Relaxed surfaces of Ag2HgSnTe4 (I-42m)

Miller indices refer to the conventional cell with roughly a = 6.6 Å, c = 13.0 Å. A slab's termination, or an adsorbate's site, needn't be the most stable one. Unless it was free, the lattice is the bulk crystal's, which may come from another functional.

A (001) slab with O added as an adsorbate (4 Ag, 2 Hg, 1 O, 2 Sn and 8 Te atoms), relaxed in RPBE with the first 11 atoms held:
17
Lattice="6.6519 0 0 0 6.6519 0 0 0 27.6629" pbc="T T F"
Ag 0 3.326 7.207
Te 1.942 1.546 7.533
Te 4.71 5.106 7.533
Hg 0 0 9.177
Sn 3.326 3.326 9.303
Te 5.003 1.733 10.98
Te 1.649 4.919 10.98
Ag 3.326 0 12.454
Ag 0 3.326 12.709
Te 1.677 1.593 14.182
Te 4.975 5.059 14.182
Sn 0.146 6.529 15.819
Hg 3.268 3.332 16.036
O 6.311 1.438 17.037
Te 1.277 4.779 17.698
Ag 3.081 0.036 18.116
Te 4.784 2.068 18.129

A (001) slab with CO added as an adsorbate (4 Ag, 1 C, 2 Hg, 1 O, 2 Sn and 8 Te atoms), relaxed in RPBE with the first 11 atoms held:
18
Lattice="6.6519 0 0 0 6.6519 0 0 0 27.6629" pbc="T T F"
Ag 0 3.326 7.207
Te 1.942 1.546 7.533
Te 4.71 5.106 7.533
Hg 0 0 9.177
Sn 3.326 3.326 9.303
Te 5.003 1.733 10.98
Te 1.649 4.919 10.98
Ag 3.326 0 12.454
Ag 0 3.326 12.709
Te 1.677 1.593 14.182
Te 4.975 5.059 14.182
Sn -0.001 0 15.848
Hg 3.324 3.33 15.974
Te 5.235 1.756 17.605
Te 1.427 4.905 17.607
Ag 3.301 0.041 18.484
C 3.493 6.455 20.747
O 4.046 5.777 21.489

A (211) slab (8 Ag, 4 Hg, 4 Sn and 16 Te atoms), relaxed in r2SCAN+rVV10 with the first 12 atoms held:
32
Lattice="7.8854 0 0 0.0143 12.0388 0 0 0 25.2555" pbc="T T F"
Te 5.334 6.021 10.686
Hg 2.638 6.88 11.037
Te 3.9 1.705 11.339
Ag 1.319 2.581 11.738
Te 2.666 9.52 12.114
Sn 0.014 10.32 12.44
Te 1.276 5.116 12.815
Ag 6.581 6.021 13.142
Te 0.073 0.862 13.494
Hg 5.262 1.722 13.844
Te 6.538 8.585 14.146
Ag 3.957 9.461 14.546
Te 3.75 2.62 7.284
Te 2.991 11.98 7.693
Ag 1.955 4.428 8.206
Te 1.797 7.081 8.388
Hg 0.533 0.055 8.962
Te 7.863 2.804 9.277
Ag 7.29 7.497 9.497
Sn 5.192 3.415 9.657
Te 6.615 10.224 9.949
Ag 3.924 11.191 10.248
Te 5.215 4.394 14.86
Sn 2.533 5.164 15.293
Te 3.923 12.011 15.639
Ag 1.249 0.989 16.089
Hg 0.547 9.047 16.159
Te 2.912 7.676 16.452
Ag 6.941 3.469 16.679
Te 1.631 3.493 17.284
Sn 5.947 0.952 17.351
Te 0.122 11.16 17.876

A (001) slab (4 Ag, 2 Hg, 2 Sn and 8 Te atoms), relaxed in r2SCAN+rVV10:
16
Lattice="6.4325 0 0 0 6.4325 0 0 0 27.2826" pbc="T T F"
Ag 0 3.216 8.605
Te 1.916 1.446 8.732
Te 4.516 4.987 8.732
Hg 0 0 10.335
Sn 3.216 3.216 10.474
Te 4.907 1.705 12.102
Te 1.525 4.728 12.102
Ag 3.216 0 13.386
Ag 0 3.216 13.897
Te 1.691 1.511 15.18
Te 4.741 4.921 15.18
Sn 0 0 16.809
Hg 3.216 3.216 16.948
Te 5.132 1.77 18.55
Te 1.3 4.662 18.55
Ag 3.216 0 18.678
